Relaxed point defects in SrTiO3 (Pm-3m)

Each is one defect in a periodic cell, named by the atoms that it adds and removes. Nearby atoms may have rearranged, and its site needn't be the most stable one. Unless it was free, the lattice is the bulk crystal's, which may come from another functional.

One interstitial Cu atom (CuO36Sr12Ti12, charge +1), loosely relaxed in r2SCAN:
61
Lattice="3.907 7.814 3.907 3.907 3.907 -7.814 -3.907 7.814 -3.907" pbc="T T T"
Ti 1.932 9.805 -9.756
O 1.969 7.813 -9.671
O -0.024 9.735 -9.664
Sr 3.794 8.245 -7.821
O 2.04 9.914 -7.827
Sr 0.013 11.745 -7.839
O 1.837 13.642 -7.79
Sr 3.914 15.591 -7.755
Sr 3.783 19.099 -7.808
Sr 3.931 11.756 -7.742
O 0.012 9.796 -6.102
O 3.91 13.685 -5.976
Ti 1.928 5.854 -5.873
O 3.901 5.877 -5.931
O 1.919 7.83 -5.904
Ti 5.832 9.736 -5.857
Ti -1.872 9.771 -5.867
O -1.934 7.803 -5.796
O 3.88 9.75 -5.76
Ti 1.903 9.79 -5.797
O 1.965 11.729 -5.774
O 5.844 11.689 -5.799
Ti 1.947 13.669 -5.824
Ti 5.843 13.676 -5.809
O 1.932 15.606 -5.819
O -0.002 5.821 -5.679
O 0.002 13.662 -5.717
O 2.083 5.874 -3.895
Sr 0.023 7.76 -3.881
Sr 3.914 7.803 -3.911
O 1.772 9.737 -3.889
O 5.895 9.66 -3.894
O -1.479 9.781 -3.896
Sr 3.896 11.698 -3.88
Sr 0.018 11.78 -3.872
O 5.622 13.637 -3.867
O 2.082 13.686 -3.875
Sr 3.903 15.62 -3.902
Sr -0.003 3.911 -3.85
O 3.891 9.762 -2.063
O -0.004 5.883 -2.044
Ti 1.983 5.871 -1.968
O -1.999 7.826 -2.044
O -1.949 11.69 -1.975
O 1.942 11.694 -1.961
O -0.006 13.665 -2.023
O 1.925 3.902 -1.939
O 1.97 7.813 -1.931
Ti 5.806 9.732 -1.899
Ti -1.846 9.768 -1.876
Ti 1.974 9.761 -1.904
O 5.871 11.691 -1.943
Ti 1.981 13.66 -1.935
O 0.001 1.92 -1.747
O 0.038 9.737 -1.665
O 1.855 5.893 0.02
O 5.698 9.739 0.022
O 1.835 13.584 0.017
Cu 0.538 1.951 0.077
Sr 3.893 7.798 0.061
O 2.134 9.771 0.064

One interstitial Cu atom (CuO36Sr12Ti12, charge +3), loosely relaxed in r2SCAN:
61
Lattice="3.907 7.814 3.907 3.907 3.907 -7.814 -3.907 7.814 -3.907" pbc="T T T"
Ti 1.946 9.689 -9.687
Ti 1.957 13.738 -9.704
O 1.948 5.89 -7.829
Sr 3.875 7.763 -7.807
O -1.884 9.694 -7.794
O 1.845 9.831 -7.842
Sr -0.035 11.735 -7.849
O 2.011 13.609 -7.843
Sr 3.883 15.639 -7.8
O 3.897 9.739 -6.014
O 3.865 17.581 -5.953
Ti 1.938 5.851 -5.867
O 1.984 7.82 -5.882
Ti -1.962 9.836 -5.948
Ti 1.96 9.807 -5.864
O 5.773 11.721 -5.893
O 0.006 13.612 -5.929
Ti 1.944 13.665 -5.866
O 1.887 15.613 -5.904
O 3.901 5.828 -5.824
O 0.006 9.752 -5.78
O 1.984 11.728 -5.822
O 3.868 13.726 -5.798
O -1.988 7.812 -5.728
Sr 0.009 3.945 -3.921
O 1.927 5.825 -3.896
O -1.894 5.99 -3.901
Cu -1.975 7.808 -3.911
Sr 0.511 7.842 -3.899
Sr 3.941 7.811 -3.907
O -2.049 9.627 -3.918
O 5.699 9.745 -3.919
O 2.082 9.78 -3.904
Sr -0.006 11.692 -3.931
Sr 3.847 11.715 -3.918
Sr 7.267 11.683 -3.923
O 1.86 13.728 -3.884
Sr 3.91 15.597 -3.883
O -1.959 7.806 -2.092
O 0.004 9.746 -2.058
Ti 5.832 9.712 -1.963
Ti 1.924 13.604 -2.026
O 3.879 13.7 -1.992
O 1.939 3.868 -1.895
O 0.003 5.851 -1.875
Ti 1.971 5.851 -1.925
O 2.007 7.798 -1.928
Ti 1.972 9.772 -1.912
O 1.935 11.743 -1.895
O 5.795 11.71 -1.938
O -0.036 13.682 -1.852
O 3.883 9.787 -1.811
O 2.053 5.852 -0.005
Sr 0.006 7.805 -0.01
Sr 3.874 7.814 0.002
O 1.823 9.764 -0.003
O 1.938 3.874 1.891
Ti 1.91 5.845 1.898
Ti 1.917 9.765 1.914
O 3.868 9.766 1.871
O 1.929 11.748 1.89

One interstitial Cu atom (CuO36Sr12Ti12, charge +2, atomic moments summing to 0.9 μB), loosely relaxed in r2SCAN:
61
Lattice="3.907 7.814 3.907 3.907 3.907 -7.814 -3.907 7.814 -3.907" pbc="T T T"
Ti 1.951 9.71 -9.713
Ti 1.956 13.711 -9.727
Sr -0.022 11.729 -7.855
Sr -0.004 7.795 -7.783
Sr 3.877 7.762 -7.814
O -1.877 9.733 -7.8
O 1.842 9.793 -7.834
O 2.014 13.652 -7.834
Sr 3.888 15.653 -7.804
O 3.894 9.733 -6.013
O 3.867 17.58 -5.955
Ti 1.939 5.854 -5.865
O 1.978 7.812 -5.876
Ti -1.968 9.814 -5.921
Ti 1.957 9.798 -5.88
O 5.769 11.723 -5.891
O 0.007 13.61 -5.934
Ti 1.944 13.668 -5.865
Ti 5.818 13.683 -5.897
O 1.885 15.62 -5.876
O 3.898 5.834 -5.826
O -1.985 7.811 -5.824
O 0.005 9.758 -5.772
O 1.988 11.72 -5.849
O 3.868 13.727 -5.794
Sr 0.003 3.946 -3.914
O 1.927 5.836 -3.902
O -1.897 5.894 -3.903
Cu -1.975 7.806 -3.912
Sr 0.497 7.842 -3.896
Sr 3.953 7.802 -3.909
O -2.047 9.719 -3.918
O 2.086 9.767 -3.909
O 5.694 9.757 -3.913
Sr -0.008 11.685 -3.924
Sr 3.834 11.72 -3.914
Sr 7.282 11.681 -3.926
O 1.861 13.687 -3.896
O 5.853 13.689 -3.918
O 0.008 9.736 -2.063
O -1.961 7.805 -1.999
O -1.958 11.698 -1.976
Ti 1.923 13.628 -2.004
O 3.881 13.692 -1.995
O 1.934 3.879 -1.936
Ti 1.977 5.84 -1.928
O 0.009 5.856 -1.88
O 2.011 7.799 -1.929
Ti 5.835 9.724 -1.944
Ti 1.977 9.781 -1.914
O 1.924 11.732 -1.939
O 5.8 11.716 -1.944
O -0.043 13.693 -1.852
O 3.886 9.792 -1.809
O 2.054 5.835 -0.006
Sr -0.005 7.808 -0.025
Sr 3.886 7.81 0.017
O 1.82 9.782 -0.002
Ti 1.904 5.837 1.904
O 3.862 9.76 1.874
O 1.936 11.737 1.93
